Relaxed surfaces of IrS2 (P-1)

Miller indices refer to the conventional cell with roughly a = 3.6 Å, b = 14.5 Å, c = 6.4 Å, alpha = 117.6°, beta = 102.2°, gamma = 87.7°. A slab's termination, or an adsorbate's site, needn't be the most stable one. Unless it was free, the lattice is the bulk crystal's, which may come from another functional.

A (001) slab (10 Ir and 20 S atoms), relaxed in r2SCAN:
30
Lattice="3.5658 0 0 -0.7211 14.6079 0 0 0 22.3064" pbc="T T F"
S 0.004 3.926 7.179
S 0.557 9.691 7.18
S 1.8 1.026 7.366
S 2.336 6.764 7.369
S 2.9 12.53 7.365
Ir 1.734 3.129 8.5
Ir 2.296 8.872 8.497
Ir 0.561 5.702 8.612
Ir 1.129 11.442 8.619
Ir -0.706 14.594 8.578
S -0.026 2.044 9.72
S 0.527 7.81 9.703
S 1.084 13.56 9.695
S 2.307 4.892 9.913
S 2.871 10.652 9.911
S 2.119 6.825 12.396
S 2.682 12.585 12.393
S 2.171 0.825 12.586
S 0.34 3.917 12.612
S 0.897 9.667 12.604
Ir 2.13 2.884 13.728
Ir 0.295 6.036 13.688
Ir 0.863 11.776 13.694
Ir 2.694 8.605 13.809
Ir -0.31 14.348 13.806
S 0.345 1.844 14.94
S 2.09 4.948 14.941
S 2.654 10.714 14.937
S 0.867 7.786 15.127
S 1.42 13.552 15.128
